Relaxed structures from a DFT study of these cases:
- Br in place of one Ta atom 3.3 Å below the N-terminated ε-TaN(10-11) surface
- Br in place of one Ta atom 3.7 Å below the N-terminated ε-TaN(10-11) surface

They can include metastable forms, forms that only their symmetry keeps from distorting, and reference structures, such as a clean host or a free molecule. Many lattices were held, and may come from another functional. Learned potentials proposed many of the starting structures, and made any amorphous part.

A slab (1 Br, 45 N and 44 Ta atoms), relaxed in rev-vdW-DF2 with the first 33 atoms held:
90
Lattice="9.488 0 0 -3.4012 8.8574 0 0 0 25.2" pbc="T T F"
N 0.359 2.33 5.5
N 5.551 5.282 5.5
N 1.255 8.235 5.5
Ta 6.535 0.306 6.053
Ta 2.239 3.258 6.053
Ta -2.057 6.211 6.053
Ta 0.359 0.523 6.462
N 7.238 2.316 6.462
Ta 5.551 3.475 6.462
N 2.942 5.268 6.462
Ta 1.254 6.428 6.462
N -1.355 8.221 6.462
Ta 3.671 0.74 6.87
Ta -0.625 3.692 6.87
Ta 4.566 6.645 6.87
N 3.864 2.828 7.423
N -0.433 5.78 7.423
N 4.759 8.732 7.423
N 5.551 0.68 7.949
N 1.254 3.633 7.949
N 6.446 6.585 7.949
Ta 7.431 1.608 8.502
Ta 3.134 4.561 8.502
Ta -1.162 7.513 8.502
N 2.942 0.666 8.91
Ta 1.254 1.825 8.91
N -1.355 3.619 8.91
Ta 6.446 4.778 8.91
N 3.837 6.571 8.91
Ta 2.15 7.73 8.91
Ta 4.566 2.043 9.318
Ta 0.27 4.995 9.318
Ta 5.462 7.948 9.318
N -0.433 1.181 9.871
N 4.766 4.131 9.882
N 0.468 7.082 9.873
N 6.443 1.985 10.409
N 2.152 4.929 10.403
N -2.145 7.882 10.398
Ta -0.262 8.816 10.946
Ta 8.322 2.919 10.956
Ta 4.039 5.864 10.958
Ta 6.446 0.174 11.352
N 3.844 1.969 11.363
Ta 2.157 3.123 11.356
N -0.461 4.926 11.362
Ta -2.149 6.08 11.358
N 4.729 7.877 11.359
Ta 0.267 0.394 11.759
Ta 5.471 3.362 11.806
Ta 1.171 6.295 11.771
N 0.464 2.486 12.312
N 1.368 8.38 12.317
N 5.671 5.443 12.353
N 2.154 0.32 12.826
N 3.048 6.225 12.846
N 7.341 3.296 12.874
Ta 4.035 1.255 13.407
Ta -0.272 4.211 13.424
Ta 4.927 7.18 13.418
N 9.029 0.315 13.791
Ta 7.346 1.472 13.806
N 4.748 3.28 13.836
Ta 3.046 4.417 13.799
N 0.436 6.214 13.8
Ta -1.258 7.38 13.797
Ta 1.154 1.674 14.195
Ta 2.071 7.582 14.229
Ta 6.386 4.712 14.35
N 1.363 3.767 14.744
N 6.534 6.768 14.699
N 5.645 0.808 14.754
N 3.028 1.586 15.254
N -1.199 4.539 15.344
N 3.996 7.487 15.36
Ta 0.712 5.524 15.827
Ta 4.929 2.58 15.896
Ta 6.079 8.446 15.901
N 0.406 1.662 16.209
Ta 8.164 2.689 16.169
N 5.441 4.524 16.236
N 1.329 7.49 16.246
Ta -0.367 8.61 16.215
Ta 3.851 5.594 16.265
Ta 6.36 0.066 16.61
Ta 2.065 3.006 16.551
N 6.54 1.976 17.105
N 2.163 4.875 17.149
N -1.952 8.029 17.106
Br 3.962 7.434 18.512

A slab (1 Br, 45 N and 44 Ta atoms), relaxed in rev-vdW-DF2 with the first 33 atoms held:
90
Lattice="9.488 0 0 -3.4012 8.8574 0 0 0 25.2" pbc="T T F"
N 0.359 2.33 5.5
N 5.551 5.282 5.5
N 1.255 8.235 5.5
Ta 6.535 0.306 6.053
Ta 2.239 3.258 6.053
Ta -2.057 6.211 6.053
Ta 0.359 0.523 6.462
N 7.238 2.316 6.462
Ta 5.551 3.475 6.462
N 2.942 5.268 6.462
Ta 1.254 6.428 6.462
N -1.355 8.221 6.462
Ta 3.671 0.74 6.87
Ta -0.625 3.692 6.87
Ta 4.566 6.645 6.87
N 3.864 2.828 7.423
N -0.433 5.78 7.423
N 4.759 8.732 7.423
N 5.551 0.68 7.949
N 1.254 3.633 7.949
N 6.446 6.585 7.949
Ta 7.431 1.608 8.502
Ta 3.134 4.561 8.502
Ta -1.162 7.513 8.502
N 2.942 0.666 8.91
Ta 1.254 1.825 8.91
N -1.355 3.619 8.91
Ta 6.446 4.778 8.91
N 3.837 6.571 8.91
Ta 2.15 7.73 8.91
Ta 4.566 2.043 9.318
Ta 0.27 4.995 9.318
Ta 5.462 7.948 9.318
N -0.432 1.18 9.871
N 4.765 4.13 9.882
N 0.468 7.081 9.875
N 6.444 1.984 10.408
N 2.151 4.93 10.402
N -2.146 7.882 10.4
Ta -0.262 8.815 10.949
Ta 8.323 2.919 10.953
Ta 4.038 5.866 10.958
Ta 2.158 3.121 11.348
Ta 6.444 0.175 11.357
N 3.844 1.966 11.363
N -0.461 4.926 11.36
Ta -2.148 6.08 11.363
N 4.728 7.88 11.359
Ta 0.27 0.393 11.761
Ta 5.472 3.36 11.804
Ta 1.168 6.296 11.776
N 0.469 2.484 12.304
N 5.67 5.441 12.35
N 1.363 8.378 12.322
N 2.152 0.317 12.834
N 3.046 6.226 12.84
N 7.347 3.293 12.867
Ta 4.028 1.252 13.411
Ta -0.26 4.206 13.416
Ta 4.929 7.186 13.415
N 9.022 0.327 13.793
Ta 7.336 1.471 13.799
N 4.751 3.271 13.825
Ta 3.053 4.414 13.79
N 0.435 6.205 13.823
Ta -1.26 7.377 13.813
Ta 1.15 1.691 14.196
Ta 2.054 7.568 14.233
Ta 6.396 4.714 14.343
N 6.524 6.78 14.712
N 5.653 0.796 14.755
N 1.375 3.775 14.752
N 3.022 1.591 15.26
N -1.199 4.544 15.282
N 3.967 7.488 15.337
Ta 4.935 2.584 15.894
Ta 0.678 5.498 15.875
Ta 6.018 8.49 15.917
N 0.393 1.704 16.205
Ta 8.154 2.728 16.244
N 5.473 4.504 16.213
Ta 3.877 5.596 16.175
Ta -0.379 8.618 16.236
N 1.333 7.488 16.303
Ta 6.349 0.106 16.565
Ta 2.084 2.992 16.565
N 6.501 1.976 17.134
N 2.285 4.883 17.093
N -1.988 8.083 17.105
Br -0.534 4.415 18.229

A slab (1 Br, 45 N and 44 Ta atoms), relaxed in rev-vdW-DF2 with the first 33 atoms held:
90
Lattice="9.488 0 0 -3.4012 8.8574 0 0 0 25.2" pbc="T T F"
N 0.359 2.33 5.5
N 5.551 5.282 5.5
N 1.255 8.235 5.5
Ta 6.535 0.306 6.053
Ta 2.239 3.258 6.053
Ta -2.057 6.211 6.053
Ta 0.359 0.523 6.462
N 7.238 2.316 6.462
Ta 5.551 3.475 6.462
N 2.942 5.268 6.462
Ta 1.254 6.428 6.462
N -1.355 8.221 6.462
Ta 3.671 0.74 6.87
Ta -0.625 3.692 6.87
Ta 4.566 6.645 6.87
N 3.864 2.828 7.423
N -0.433 5.78 7.423
N 4.759 8.732 7.423
N 5.551 0.68 7.949
N 1.254 3.633 7.949
N 6.446 6.585 7.949
Ta 7.431 1.608 8.502
Ta 3.134 4.561 8.502
Ta -1.162 7.513 8.502
N 2.942 0.666 8.91
Ta 1.254 1.825 8.91
N -1.355 3.619 8.91
Ta 6.446 4.778 8.91
N 3.837 6.571 8.91
Ta 2.15 7.73 8.91
Ta 4.566 2.043 9.318
Ta 0.27 4.995 9.318
Ta 5.462 7.948 9.318
N -0.43 1.181 9.875
N 4.764 4.132 9.876
N 0.467 7.082 9.88
N 6.445 1.979 10.406
N 2.15 4.933 10.405
N -2.142 7.888 10.405
Ta 4.033 5.869 10.946
Ta 8.329 2.919 10.955
Ta -0.266 8.823 10.953
Ta 6.437 0.168 11.347
N 3.837 1.974 11.368
Ta 2.152 3.13 11.36
N -0.451 4.921 11.383
Ta -2.124 6.095 11.386
N 4.732 7.881 11.357
Ta 0.281 0.404 11.763
Ta 5.469 3.353 11.773
Ta 1.163 6.291 11.783
N 0.473 2.493 12.331
N 5.667 5.44 12.318
N 1.353 8.38 12.305
N 3.055 6.232 12.839
N 2.159 0.323 12.873
N 7.35 3.282 12.855
Ta 4.025 1.263 13.423
Ta 4.949 7.169 13.39
Ta -0.262 4.212 13.456
N 9.038 0.319 13.762
Ta 7.343 1.466 13.802
N 4.748 3.292 13.804
Ta 3.041 4.437 13.817
N 0.43 6.216 13.842
Ta -1.248 7.376 13.819
Ta 1.163 1.694 14.235
Ta 6.373 4.659 14.223
Ta 2.056 7.572 14.216
N 5.623 0.806 14.738
N 1.343 3.799 14.797
N 6.561 6.742 14.771
N 3.961 7.531 15.221
N 3.065 1.683 15.277
N -1.252 4.505 15.381
Ta 4.901 2.659 15.839
Ta 0.69 5.605 15.938
Ta 5.767 8.593 15.901
Ta 8.104 2.627 16.203
Ta 3.776 5.693 16.242
N 0.408 1.632 16.311
N 5.548 4.64 16.265
N 1.603 7.414 16.365
Ta 6.349 0.067 16.491
Ta 2.11 3.01 16.529
Ta 7.021 6.002 16.656
N 6.414 1.982 17.118
N 2.246 4.886 17.171
N 5.975 7.388 17.429
Br -0.582 5.72 18.386

A slab (1 Br, 45 N and 44 Ta atoms), relaxed in rev-vdW-DF2 with the first 33 atoms held:
90
Lattice="9.488 0 0 -3.4012 8.8574 0 0 0 25.2" pbc="T T F"
N 0.359 2.33 5.5
N 5.551 5.282 5.5
N 1.255 8.235 5.5
Ta 6.535 0.306 6.053
Ta 2.239 3.258 6.053
Ta -2.057 6.211 6.053
Ta 0.359 0.523 6.462
N 7.238 2.316 6.462
Ta 5.551 3.475 6.462
N 2.942 5.268 6.462
Ta 1.254 6.428 6.462
N -1.355 8.221 6.462
Ta 3.671 0.74 6.87
Ta -0.625 3.692 6.87
Ta 4.566 6.645 6.87
N 3.864 2.828 7.423
N -0.433 5.78 7.423
N 4.759 8.732 7.423
N 5.551 0.68 7.949
N 1.254 3.633 7.949
N 6.446 6.585 7.949
Ta 7.431 1.608 8.502
Ta 3.134 4.561 8.502
Ta -1.162 7.513 8.502
N 2.942 0.666 8.91
Ta 1.254 1.825 8.91
N -1.355 3.619 8.91
Ta 6.446 4.778 8.91
N 3.837 6.571 8.91
Ta 2.15 7.73 8.91
Ta 4.566 2.043 9.318
Ta 0.27 4.995 9.318
Ta 5.462 7.948 9.318
N -0.433 1.183 9.875
N 4.765 4.131 9.872
N 0.464 7.075 9.867
N 6.443 1.971 10.406
N 2.152 4.913 10.405
N -2.147 7.885 10.419
Ta 4.042 5.865 10.948
Ta -0.267 8.827 10.943
Ta 8.312 2.924 10.956
N 3.86 1.992 11.343
Ta -2.153 6.074 11.346
Ta 6.432 0.163 11.369
Ta 2.137 3.101 11.363
N -0.467 4.928 11.391
N 4.724 7.873 11.355
Ta 0.254 0.41 11.774
Ta 5.467 3.357 11.772
Ta 1.182 6.278 11.774
N 0.423 2.504 12.328
N 5.67 5.443 12.34
N 1.33 8.375 12.342
N 2.136 0.533 12.727
N 3.081 6.235 12.823
N 7.321 3.272 12.858
Ta 4.012 1.299 13.372
Ta -0.276 4.188 13.448
Ta 4.912 7.159 13.434
N 9.039 0.287 13.839
Ta 7.334 1.454 13.806
N 4.691 3.253 13.812
Ta 3.003 4.428 13.805
N 0.691 6.002 13.816
Ta 1.138 1.683 14.205
Ta 2.066 7.559 14.214
Ta 6.297 4.604 14.264
Br -0.981 7.624 14.377
N 5.616 0.803 14.749
N 1.344 3.715 14.798
N 6.27 6.637 14.958
N 3.001 1.533 15.283
N -1.291 4.565 15.33
N 3.857 7.497 15.286
Ta 4.911 2.569 15.897
Ta 0.672 5.546 15.91
Ta 5.746 8.523 15.947
Ta 8.15 2.675 16.22
Ta 3.871 5.623 16.222
N 0.415 1.607 16.291
N 5.556 4.507 16.34
N 1.292 7.569 16.342
Ta -0.438 8.665 16.499
Ta 6.34 0.095 16.565
Ta 2.045 3.003 16.593
Ta 7.161 5.966 16.579
N 6.512 1.996 17.12
N 2.229 4.928 17.128
N -2.157 7.89 17.175

A slab (1 Br, 45 N and 44 Ta atoms), relaxed in rev-vdW-DF2 with the first 33 atoms held:
90
Lattice="9.488 0 0 -3.4012 8.8574 0 0 0 25.2" pbc="T T F"
N 0.359 2.33 5.5
N 5.551 5.282 5.5
N 1.255 8.235 5.5
Ta 6.535 0.306 6.053
Ta 2.239 3.258 6.053
Ta -2.057 6.211 6.053
Ta 0.359 0.523 6.462
N 7.238 2.316 6.462
Ta 5.551 3.475 6.462
N 2.942 5.268 6.462
Ta 1.254 6.428 6.462
N -1.355 8.221 6.462
Ta 3.671 0.74 6.87
Ta -0.625 3.692 6.87
Ta 4.566 6.645 6.87
N 3.864 2.828 7.423
N -0.433 5.78 7.423
N 4.759 8.732 7.423
N 5.551 0.68 7.949
N 1.254 3.633 7.949
N 6.446 6.585 7.949
Ta 7.431 1.608 8.502
Ta 3.134 4.561 8.502
Ta -1.162 7.513 8.502
N 2.942 0.666 8.91
Ta 1.254 1.825 8.91
N -1.355 3.619 8.91
Ta 6.446 4.778 8.91
N 3.837 6.571 8.91
Ta 2.15 7.73 8.91
Ta 4.566 2.043 9.318
Ta 0.27 4.995 9.318
Ta 5.462 7.948 9.318
N -0.435 1.186 9.873
N 4.764 4.128 9.877
N 0.465 7.078 9.869
N 6.443 1.972 10.412
N 2.154 4.915 10.405
N -2.148 7.894 10.417
Ta -0.267 8.842 10.941
Ta 8.313 2.924 10.963
Ta 4.044 5.868 10.957
N 3.861 1.987 11.35
Ta -2.155 6.042 11.254
Ta 6.443 0.162 11.375
Ta 2.153 3.11 11.368
N -0.458 4.926 11.39
N 4.75 7.875 11.384
Ta 0.263 0.456 11.762
Ta 5.473 3.349 11.789
Ta 1.195 6.275 11.779
N 0.439 2.51 12.324
N 5.659 5.425 12.341
N 1.325 8.37 12.315
N 2.132 0.463 12.763
N 3.079 6.237 12.843
N 7.343 3.296 12.887
Ta 4.003 1.255 13.389
Ta -0.231 4.177 13.466
Ta 4.92 7.153 13.472
Br -1.782 6.979 13.59
N 9.027 0.286 13.838
Ta 7.337 1.463 13.825
N 4.729 3.24 13.833
Ta 3.045 4.417 13.813
N 0.572 6.08 13.815
Ta 1.147 1.666 14.222
Ta 2.005 7.575 14.203
Ta 6.321 4.619 14.317
N 5.63 0.809 14.761
N 1.376 3.728 14.79
N 2.997 1.484 15.29
N -1.269 4.53 15.349
N 3.817 7.523 15.251
N 5.968 6.565 15.391
Ta 4.903 2.527 15.916
Ta 0.701 5.557 15.891
Ta 5.778 8.568 15.95
Ta 3.966 5.624 16.17
N 0.433 1.658 16.332
Ta 8.148 2.669 16.259
N 1.261 7.565 16.253
N 5.578 4.397 16.369
Ta -0.44 8.601 16.355
Ta 6.34 0.075 16.563
Ta 2.101 3.042 16.586
Ta -2.237 5.959 16.71
N 6.511 1.949 17.15
N 2.266 4.958 17.1
N -2.11 7.891 17.179

A slab (1 Br, 45 N and 44 Ta atoms), relaxed in rev-vdW-DF2 with the first 33 atoms held:
90
Lattice="9.488 0 0 -3.4012 8.8574 0 0 0 25.2" pbc="T T F"
N 0.359 2.33 5.5
N 5.551 5.282 5.5
N 1.255 8.235 5.5
Ta 6.535 0.306 6.053
Ta 2.239 3.258 6.053
Ta -2.057 6.211 6.053
Ta 0.359 0.523 6.462
N 7.238 2.316 6.462
Ta 5.551 3.475 6.462
N 2.942 5.268 6.462
Ta 1.254 6.428 6.462
N -1.355 8.221 6.462
Ta 3.671 0.74 6.87
Ta -0.625 3.692 6.87
Ta 4.566 6.645 6.87
N 3.864 2.828 7.423
N -0.433 5.78 7.423
N 4.759 8.732 7.423
N 5.551 0.68 7.949
N 1.254 3.633 7.949
N 6.446 6.585 7.949
Ta 7.431 1.608 8.502
Ta 3.134 4.561 8.502
Ta -1.162 7.513 8.502
N 2.942 0.666 8.91
Ta 1.254 1.825 8.91
N -1.355 3.619 8.91
Ta 6.446 4.778 8.91
N 3.837 6.571 8.91
Ta 2.15 7.73 8.91
Ta 4.566 2.043 9.318
Ta 0.27 4.995 9.318
Ta 5.462 7.948 9.318
N 4.757 4.163 9.848
N -0.431 1.179 9.887
N 0.464 7.064 9.883
N 6.431 1.973 10.418
N 2.16 4.92 10.386
N -2.137 7.886 10.407
Ta 8.298 2.9 10.986
Ta 4.044 5.898 10.96
Ta -0.253 8.817 11.004
N 3.716 2.057 11.165
Ta 6.419 0.073 11.326
Ta 2.107 3.13 11.359
N -0.461 4.881 11.384
Ta -2.112 6.092 11.367
N 4.75 7.876 11.386
Ta 5.424 3.515 11.75
Ta 0.278 0.388 11.805
Ta 1.183 6.202 11.792
N 1.347 8.125 12.274
N 0.463 2.459 12.371
N 5.701 5.517 12.359
N 2.145 0.34 12.829
N 7.353 3.289 12.91
N 3.089 6.246 12.891
Br 5.177 1.47 12.971
Ta -0.246 4.177 13.474
Ta 4.961 7.198 13.469
Ta -1.168 7.418 13.82
N 9.097 0.324 13.878
Ta 3.067 4.478 13.878
N 0.48 6.181 13.861
Ta 7.439 1.487 14.004
N 4.767 3.551 13.993
Ta 1.287 1.639 14.259
Ta 6.43 4.712 14.276
Ta 2.098 7.59 14.297
N 1.393 3.737 14.816
N 6.636 6.785 14.794
N 5.835 0.725 15.118
N -1.201 4.548 15.376
N 4.009 7.48 15.392
N 3.128 1.642 15.532
Ta 5.04 2.658 15.946
Ta 0.692 5.582 15.944
Ta 5.939 8.546 15.956
Ta -0.331 8.604 16.243
Ta 8.243 2.706 16.341
N 5.686 4.672 16.342
Ta 3.909 5.649 16.32
N 0.484 1.669 16.359
N 1.383 7.543 16.357
Ta 2.081 3.073 16.624
Ta -2.145 6.064 16.609
Ta 6.508 0.051 16.773
N 6.588 2.003 17.239
N 2.25 4.98 17.193
N -1.973 7.949 17.178

A slab (1 Br, 45 N and 44 Ta atoms), relaxed in rev-vdW-DF2 with the first 33 atoms held:
90
Lattice="9.488 0 0 -3.4012 8.8574 0 0 0 25.2" pbc="T T F"
N 0.359 2.33 5.5
N 5.551 5.282 5.5
N 1.255 8.235 5.5
Ta 6.535 0.306 6.053
Ta 2.239 3.258 6.053
Ta -2.057 6.211 6.053
Ta 0.359 0.523 6.462
N 7.238 2.316 6.462
Ta 5.551 3.475 6.462
N 2.942 5.268 6.462
Ta 1.254 6.428 6.462
N -1.355 8.221 6.462
Ta 3.671 0.74 6.87
Ta -0.625 3.692 6.87
Ta 4.566 6.645 6.87
N 3.864 2.828 7.423
N -0.433 5.78 7.423
N 4.759 8.732 7.423
N 5.551 0.68 7.949
N 1.254 3.633 7.949
N 6.446 6.585 7.949
Ta 7.431 1.608 8.502
Ta 3.134 4.561 8.502
Ta -1.162 7.513 8.502
N 2.942 0.666 8.91
Ta 1.254 1.825 8.91
N -1.355 3.619 8.91
Ta 6.446 4.778 8.91
N 3.837 6.571 8.91
Ta 2.15 7.73 8.91
Ta 4.566 2.043 9.318
Ta 0.27 4.995 9.318
Ta 5.462 7.948 9.318
N -0.443 1.184 9.857
N 4.768 4.13 9.879
N 0.471 7.089 9.883
N 6.438 1.98 10.415
N 2.161 4.915 10.4
N -2.152 7.883 10.396
Ta 8.322 2.925 10.939
Ta 4.04 5.853 10.954
Ta -0.25 8.845 11.015
N 3.855 1.97 11.326
Ta 2.181 3.102 11.35
Ta -2.132 6.079 11.35
Ta 6.409 0.172 11.376
N -0.444 4.927 11.359
N 4.695 7.866 11.354
Ta 0.212 0.376 11.74
Ta 5.44 3.32 11.812
Ta 1.199 6.289 11.778
N 0.458 2.488 12.28
N 5.682 5.445 12.313
N 1.369 8.32 12.324
N 1.979 0.248 12.751
N 7.371 3.311 12.827
N 3.08 6.218 12.874
Ta -0.22 4.228 13.408
Ta 4.944 7.159 13.415
N 9.004 0.3 13.801
Ta 7.383 1.507 13.809
Ta 3.137 4.412 13.835
N 0.482 6.241 13.83
Ta -1.235 7.374 13.772
N 4.898 3.377 13.863
Ta 1.075 1.68 14.146
Ta 6.443 4.689 14.211
Ta 2.114 7.633 14.215
Br 3.549 1.282 14.367
N 1.399 3.766 14.749
N 6.6 6.757 14.771
N 5.888 0.781 14.909
N -1.174 4.568 15.316
N 3.995 7.471 15.304
Ta 5.098 2.599 15.882
Ta 0.724 5.589 15.883
Ta 5.919 8.521 15.895
Ta 8.259 2.697 16.226
Ta 3.939 5.654 16.242
N 0.497 1.657 16.252
N 5.687 4.617 16.291
N 1.387 7.595 16.316
Ta -0.356 8.627 16.401
Ta 6.536 0.051 16.635
Ta 2.138 2.987 16.586
Ta -2.159 6.034 16.574
N 3.539 1.681 17.132
N 2.305 4.908 17.123
N 6.674 1.958 17.171
N -2.038 7.909 17.184
